Relaxed structures: P42/mnm GeO2(110) on P63/mmc YCuO2(11-22)

4 cells of GeO2(110) on 1 of YCuO2(11-22), with [1-10] along [1-100]; the film is strained by +3.3% and −2.0% in the plane and −0.9% along its normal. The learned potential PET-MAD placed the film on the substrate, for up to three pairs of terminations. DFT then relaxed up to 6 Å on each side of the interface, with the rest of the substrate held and the rest of the film rigid, and the same atoms of each slab alone.

The interface (22 Cu, 48 Ge, 140 O and 22 Y atoms), relaxed in r2SCAN+rVV10:
232
Lattice="6.0948 0 0 0 11.8803 0 0 0 50.4" pbc="T T F"
O 0.979 6.693 6.538
Cu 1.133 8.359 7.12
O 1.173 10.129 7.511
Y 5.937 5.588 7.769
Y 3.039 11.124 7.849
O 3.962 6.238 8.122
O 4.909 0.304 8.152
Cu 3.879 7.962 8.562
Cu 4.952 2.003 8.698
O 5.035 3.776 9.054
O 4.029 9.686 9.08
Y 6.091 10.678 9.286
Y 3.103 4.872 9.515
O 1.004 5.669 9.676
O 2.049 11.663 9.699
Cu 2.096 1.5 10.249
Cu 1.038 7.432 10.185
O 2.066 3.236 10.74
O 1.016 9.149 10.763
Y 0.016 4.115 11.044
Y 3.045 10.121 11.098
O 4.107 5.165 11.41
O 5.08 11.089 11.375
Cu 5.071 0.938 11.903
Cu 4.087 6.889 11.942
O 5.079 2.67 12.446
O 4.063 8.61 12.446
Y 3.047 3.648 12.749
Y 0 9.588 12.749
O 1.016 4.626 13.052
O 2.032 10.566 13.052
Cu 2.032 0.417 13.589
Cu 1.016 6.357 13.589
O 2.032 2.148 14.126
O 1.016 8.089 14.126
Y 0 3.127 14.429
Y 3.047 9.067 14.429
O 4.063 4.105 14.733
O 5.079 10.045 14.733
Cu 4.063 5.836 15.27
Cu 5.079 11.776 15.27
O 5.079 1.627 15.807
O 4.063 7.568 15.807
Y 3.047 2.606 16.11
Y 0 8.546 16.11
O 1.016 3.584 16.413
O 2.032 9.524 16.413
Cu 1.016 5.315 16.95
Cu 2.032 11.255 16.95
O 2.032 1.106 17.487
O 1.016 7.046 17.487
Y 0 2.085 17.79
Y 3.047 8.025 17.79
O 4.063 3.063 18.094
O 5.079 9.003 18.094
Cu 4.063 4.794 18.631
Cu 5.079 10.734 18.631
O 5.079 0.585 19.167
O 4.063 6.525 19.167
Y 3.047 1.563 19.471
Y 0 7.503 19.471
O 1.007 2.514 19.808
O 2.04 8.449 19.795
Cu 2.099 10.18 20.311
Cu 0.936 4.247 20.355
O 2.113 0.05 20.809
O 0.907 5.998 20.845
Y 2.999 6.839 21.127
Y 0.031 0.935 21.161
O 4.137 1.994 21.421
O 4.991 7.96 21.451
Cu 4.147 3.705 21.978
Cu 4.953 9.639 22.123
O 4.061 5.406 22.57
O 5.095 11.394 22.651
Y 3.074 0.524 22.752
Y 6.007 6.504 22.934
O 2.044 7.227 23.136
O 1.014 1.315 23.163
Cu 2.184 8.979 23.323
Cu 0.959 3.087 23.367
O 2.068 10.718 23.456
O 0.963 4.83 23.611
Y 2.809 5.595 24.415
Cu 4.403 8.618 24.4
Y 0.405 11.422 24.494
O 4.75 6.849 25.123
O 4.839 10.189 25.338
O 1.804 0.99 25.954
O 1.875 4.018 26.014
O 1.797 6.888 26.034
O 1.714 10.027 26.059
Ge 1.802 2.506 27.034
Ge 4.85 6.968 26.971
O 3.711 2.507 27.07
O 5.995 2.541 27.053
O 3.682 5.402 27.062
O 6 5.409 27.128
O 6.009 8.429 27.143
Ge 1.773 8.464 27.09
O 3.639 8.456 27.144
Ge 4.814 9.955 27.108
O 6.017 11.584 27.102
Ge 1.838 11.457 27.245
Ge 1.76 5.458 27.268
O 3.682 11.525 27.267
Ge 4.841 1.064 27.444
Ge 4.854 4.002 27.401
O 1.789 1.095 28.418
O 1.795 3.977 28.439
O 1.792 6.953 28.436
O 1.777 9.97 28.447
O 4.833 6.95 29.037
O 4.86 9.966 29.043
O 4.864 1.085 29.191
O 4.831 3.986 29.159
Ge 4.844 8.449 30.223
Ge 1.794 1.055 30.298
O 0.602 2.533 30.335
O 2.989 2.529 30.332
Ge 1.794 4.009 30.305
O 0.599 5.49 30.311
O 2.986 5.489 30.312
Ge 4.84 5.546 30.315
Ge 1.794 6.982 30.29
O 0.6 8.463 30.309
O 2.991 8.467 30.303
Ge 1.795 9.951 30.293
O 0.604 11.45 30.308
Ge 4.845 11.401 30.342
O 2.991 11.451 30.298
Ge 4.843 2.535 30.416
O 4.842 1.045 31.51
O 4.842 4.015 31.51
O 4.842 6.985 31.51
O 4.842 9.955 31.51
O 1.796 1.045 32.186
O 1.796 4.015 32.186
O 1.796 6.985 32.186
O 1.796 9.955 32.186
Ge 4.843 1.044 33.389
Ge 1.796 2.53 33.389
O 3.656 2.525 33.39
O 6.03 2.535 33.388
Ge 4.843 4.013 33.389
Ge 1.796 5.5 33.389
O 3.656 5.495 33.39
O 6.03 5.505 33.388
Ge 4.843 6.984 33.389
Ge 1.796 8.47 33.389
O 3.656 8.465 33.39
O 6.03 8.475 33.388
Ge 4.843 9.954 33.389
Ge 1.796 11.44 33.389
O 3.656 11.435 33.39
O 6.03 11.445 33.388
O 1.795 1.045 34.593
O 1.795 4.015 34.593
O 1.795 6.985 34.593
O 1.795 9.955 34.593
O 4.843 1.045 35.268
O 4.843 4.015 35.268
O 4.843 6.985 35.268
O 4.843 9.955 35.268
Ge 1.796 1.044 36.472
O 0.609 2.525 36.473
O 2.982 2.535 36.47
Ge 4.843 2.53 36.472
Ge 1.796 4.013 36.472
O 0.609 5.495 36.473
O 2.982 5.505 36.47
Ge 4.843 5.5 36.472
Ge 1.796 6.984 36.472
O 0.609 8.465 36.473
O 2.982 8.475 36.47
Ge 4.843 8.47 36.472
Ge 1.796 9.954 36.472
O 0.609 11.435 36.473
O 2.982 11.445 36.47
Ge 4.843 11.44 36.472
O 4.842 1.045 37.675
O 4.842 4.015 37.675
O 4.842 6.985 37.675
O 4.842 9.955 37.675
O 1.796 1.045 38.351
O 1.796 4.015 38.351
O 1.796 6.985 38.351
O 1.796 9.955 38.351
Ge 1.795 2.529 39.493
O 6.045 2.53 39.546
Ge 1.795 5.499 39.493
O 6.045 5.5 39.546
Ge 1.795 8.469 39.493
O 6.045 8.47 39.546
Ge 1.795 11.439 39.493
O 6.045 11.44 39.546
Ge 4.842 1.043 39.604
O 3.64 2.53 39.55
Ge 4.842 4.013 39.604
O 3.64 5.5 39.55
Ge 4.842 6.984 39.604
O 3.64 8.47 39.55
Ge 4.842 9.954 39.604
O 3.64 11.44 39.55
O 1.794 1.045 40.728
O 1.794 4.015 40.728
O 1.794 6.985 40.728
O 1.794 9.955 40.728
O 4.845 1.044 41.456
O 4.845 4.014 41.456
O 4.845 6.984 41.456
O 4.845 9.954 41.456
Ge 1.796 1.045 42.508
Ge 1.796 4.015 42.508
Ge 1.796 6.985 42.508
Ge 1.796 9.955 42.508
O 0.662 2.531 42.802
O 2.93 2.532 42.802
Ge 4.844 2.531 42.84
O 0.662 5.501 42.802
O 2.93 5.502 42.802
Ge 4.844 5.502 42.84
O 0.662 8.471 42.802
O 2.93 8.472 42.802
Ge 4.844 8.472 42.84
O 0.662 11.441 42.802
O 2.93 11.442 42.802
Ge 4.844 11.442 42.84
O 4.843 1.046 43.885
O 4.843 4.016 43.885
O 4.843 6.986 43.885
O 4.843 9.957 43.885

The strained slab of P42/mnm GeO2(110) alone (48 Ge and 96 O atoms), relaxed in r2SCAN+rVV10:
144
Lattice="6.0948 0 0 0 11.8803 0 0 0 32" pbc="T T F"
O 1.783 1.051 7.043
O 1.785 4.021 7.041
O 1.783 6.991 7.043
O 1.782 9.962 7.042
Ge 1.785 2.537 8.081
O 3.696 2.538 8.148
O 5.971 2.538 8.145
Ge 1.784 5.506 8.079
O 3.695 5.505 8.148
O 5.97 5.506 8.147
Ge 1.784 8.476 8.08
O 3.697 8.476 8.149
O 5.967 8.476 8.148
Ge 1.784 11.446 8.081
O 5.967 11.448 8.148
O 3.697 11.449 8.15
Ge 4.834 1.054 8.428
Ge 4.834 4.021 8.428
Ge 4.833 6.99 8.427
Ge 4.833 9.962 8.428
O 1.79 1.05 9.472
O 1.79 4.022 9.473
O 1.786 6.99 9.471
O 1.785 9.959 9.472
O 4.834 1.051 10.205
O 4.835 4.022 10.204
O 4.835 6.991 10.204
O 4.834 9.961 10.204
Ge 1.788 1.051 11.32
Ge 1.788 4.02 11.32
Ge 1.788 6.992 11.32
Ge 1.787 9.961 11.32
O 0.585 2.535 11.385
O 2.99 2.535 11.385
Ge 4.835 2.536 11.435
O 0.586 5.506 11.38
O 2.99 5.506 11.381
Ge 4.835 5.506 11.435
O 0.585 8.476 11.38
O 2.99 8.477 11.384
Ge 4.835 8.476 11.435
O 0.585 11.446 11.384
O 2.99 11.446 11.385
Ge 4.835 11.446 11.436
O 4.836 1.051 12.579
O 4.836 4.021 12.579
O 4.836 6.991 12.579
O 4.836 9.961 12.579
O 1.789 1.051 13.255
O 1.789 4.021 13.255
O 1.789 6.991 13.255
O 1.789 9.961 13.255
Ge 4.836 1.05 14.459
Ge 1.789 2.536 14.459
O 3.65 2.531 14.459
O 6.023 2.541 14.457
Ge 4.836 4.02 14.459
Ge 1.789 5.506 14.459
O 3.65 5.501 14.459
O 6.023 5.511 14.457
Ge 4.836 6.99 14.459
Ge 1.789 8.476 14.459
O 3.65 8.472 14.459
O 6.023 8.481 14.457
Ge 4.836 9.96 14.459
Ge 1.789 11.446 14.459
O 3.65 11.441 14.459
O 6.023 11.451 14.457
O 1.788 1.051 15.662
O 1.788 4.021 15.662
O 1.788 6.991 15.662
O 1.788 9.961 15.662
O 4.837 1.051 16.338
O 4.837 4.021 16.338
O 4.837 6.991 16.338
O 4.837 9.961 16.338
Ge 1.789 1.05 17.542
O 0.602 2.531 17.542
O 2.976 2.541 17.54
Ge 4.836 2.536 17.542
Ge 1.789 4.02 17.542
O 0.602 5.501 17.542
O 2.976 5.511 17.54
Ge 4.836 5.506 17.542
Ge 1.789 6.99 17.542
O 0.602 8.472 17.542
O 2.976 8.481 17.54
Ge 4.836 8.476 17.542
Ge 1.789 9.96 17.542
O 0.602 11.441 17.542
Ge 4.836 11.446 17.542
O 2.976 11.451 17.54
O 4.836 1.051 18.745
O 4.836 4.021 18.745
O 4.836 6.991 18.745
O 4.836 9.961 18.745
O 1.789 1.051 19.421
O 1.789 4.021 19.421
O 1.789 6.991 19.421
O 1.789 9.961 19.421
Ge 1.788 2.535 20.562
O 3.633 2.536 20.62
O 6.038 2.536 20.615
Ge 1.788 5.505 20.562
O 3.633 5.506 20.62
O 6.038 5.506 20.615
Ge 1.788 8.475 20.562
O 3.633 8.476 20.62
O 6.038 8.476 20.615
Ge 1.788 11.445 20.562
O 3.633 11.446 20.62
O 6.038 11.446 20.615
Ge 4.836 1.05 20.673
Ge 4.836 4.02 20.673
Ge 4.836 6.99 20.673
Ge 4.836 9.96 20.673
O 1.788 1.051 21.797
O 1.788 4.021 21.797
O 1.788 6.991 21.797
O 1.788 9.961 21.797
O 4.838 1.05 22.525
O 4.838 4.02 22.525
O 4.838 6.99 22.525
O 4.838 9.96 22.525
Ge 1.789 1.051 23.577
Ge 1.789 4.021 23.577
Ge 1.789 6.991 23.577
Ge 1.789 9.961 23.577
O 0.656 2.538 23.872
O 2.924 2.538 23.872
Ge 4.838 2.538 23.91
O 0.656 5.508 23.872
O 2.924 5.508 23.872
Ge 4.838 5.508 23.91
O 0.656 8.478 23.872
O 2.924 8.478 23.872
Ge 4.838 8.478 23.91
O 0.656 11.448 23.872
O 2.924 11.448 23.872
Ge 4.838 11.448 23.91
O 4.837 1.052 24.954
O 4.837 4.023 24.954
O 4.837 6.993 24.954
O 4.837 9.963 24.954
